Relaxed structures from a DFT study of S at the coincidence interface of Ir(111) with Si-terminated 3C-SiC(111)

They can include metastable forms and reference structures, such as a clean host or a free molecule. Learned potentials proposed many of the starting structures, and made any amorphous part.

A slab (C36Ir71SSi36, net moment 8.7 μB), relaxed in r2SCAN with the first 30 atoms held:
144
Lattice="8.1561 4.7089 0 -8.1561 4.7089 0 0 0 34.1" pbc="T T F"
Si -2.704 1.57 14.015
Si -0.006 3.127 14.015
Si -2.704 4.686 14.015
Si 2.734 4.686 14.015
Si -5.423 6.279 14.015
Si 0.014 6.279 14.015
Si -2.725 7.836 14.015
Si 2.713 7.836 14.015
Si 0.015 9.395 14.015
C -1.805 3.128 14.529
C 3.633 3.128 14.529
C 0.914 7.837 14.529
C 0.914 1.558 14.646
C -4.523 4.697 14.616
C 0.914 4.697 14.616
C 6.351 4.697 14.616
C -1.805 6.267 14.646
C 3.633 6.267 14.646
Ir -0.451 0.755 16.574
Ir -4.536 3.142 16.574
Ir -1.805 3.128 16.617
Ir 0.901 3.142 16.574
Ir 3.633 3.128 16.617
Ir -5.864 5.487 16.574
Ir -3.17 5.464 16.574
Ir -0.426 5.486 16.574
Ir 2.267 5.464 16.574
Ir 5.011 5.486 16.574
Ir 0.914 7.837 16.617
Ir -1.818 7.851 16.574
Si 0.008 3.128 6.496
Si -2.711 4.698 6.496
Si 2.726 4.698 6.496
Si -5.43 6.267 6.496
Si 0.007 6.266 6.496
Si 5.444 6.266 6.496
Si -2.711 7.837 6.496
Si 2.727 7.837 6.496
Si 0.007 9.407 6.496
C 0.914 1.558 7.087
C -1.805 3.128 7.083
C 3.632 3.128 7.083
C -4.524 4.697 7.087
C 0.914 4.697 7.087
C 6.351 4.697 7.087
C -1.805 6.267 7.087
C 3.632 6.267 7.087
C 0.914 7.837 7.083
Si 0.914 1.558 8.994
Si -1.805 3.128 8.99
Si 3.632 3.128 8.99
Si -4.524 4.697 8.994
Si 0.914 4.697 8.994
Si 6.351 4.697 8.994
Si -1.805 6.267 8.994
Si 3.632 6.267 8.994
Si 0.914 7.837 8.99
C -0.9 1.56 9.598
C -3.615 3.128 9.598
C 1.823 3.128 9.598
C -6.337 4.695 9.598
C -0.9 4.695 9.598
C 4.537 4.695 9.598
C -3.619 6.269 9.598
C 1.818 6.269 9.598
C -0.896 7.837 9.598
Si -0.9 1.56 11.5
Si -3.616 3.128 11.5
Si 1.822 3.128 11.5
Si -6.337 4.696 11.5
Si -0.9 4.696 11.5
Si 4.538 4.696 11.5
Si -3.619 6.269 11.5
Si 1.819 6.269 11.5
Si -0.897 7.837 11.5
C 0.017 3.127 12.104
C -8.153 4.707 12.104
C -2.716 4.707 12.104
C 2.722 4.707 12.104
C -5.436 6.259 12.104
C 0.001 6.259 12.104
C 5.439 6.259 12.104
C -2.701 7.835 12.104
C 2.736 7.835 12.104
Ir -4.525 4.694 18.725
Ir 0.91 4.698 18.726
Ir 6.347 4.697 18.727
Ir -3.178 2.332 18.792
Ir -0.433 2.339 18.787
Ir 2.268 2.332 18.793
Ir -7.246 4.71 18.792
Ir -1.808 4.713 18.79
Ir 3.628 4.709 18.791
Ir -3.154 7.047 18.793
Ir -0.454 7.046 18.792
Ir 2.285 7.048 18.793
Ir -1.803 1.559 20.979
Ir 0.912 1.561 21.014
Ir -5.878 3.914 20.981
Ir -3.16 3.912 20.979
Ir -0.443 3.91 20.988
Ir 2.268 3.913 20.98
Ir 4.992 3.914 20.981
Ir -4.521 6.262 20.994
Ir -1.801 6.264 21.017
Ir 0.912 6.266 20.984
Ir 3.631 6.263 21.028
Ir -0.447 8.631 20.987
Ir -0.447 0.764 23.214
Ir -4.524 3.136 23.221
Ir -1.803 3.131 23.227
Ir 0.919 3.129 23.226
Ir 3.638 3.135 23.223
Ir -5.884 5.483 23.227
Ir -3.169 5.486 23.216
Ir -0.445 5.481 23.23
Ir 2.276 5.485 23.218
Ir 4.996 5.482 23.228
Ir -1.804 7.83 23.215
Ir 0.918 7.83 23.218
Ir -3.13 2.359 25.445
Ir -0.444 2.365 25.426
Ir 2.244 2.359 25.444
Ir -7.253 4.708 25.432
Ir -4.519 4.711 25.413
Ir 3.633 4.709 25.417
Ir 6.368 4.708 25.428
Ir -0.443 7.033 25.436
Ir -3.171 7.053 25.416
Ir 2.282 7.055 25.415
Ir -1.773 4.679 25.462
Ir 0.886 4.679 25.459
Ir -5.873 3.908 27.599
Ir -3.204 3.945 27.572
Ir 2.32 3.946 27.571
Ir 4.991 3.909 27.599
Ir -4.514 6.274 27.594
Ir -1.829 6.287 27.563
Ir 0.942 6.286 27.562
Ir 3.627 6.273 27.592
Ir -0.446 8.568 27.586
Ir -1.852 1.559 27.653
Ir 0.969 1.558 27.659
S -0.443 2.33 29.178
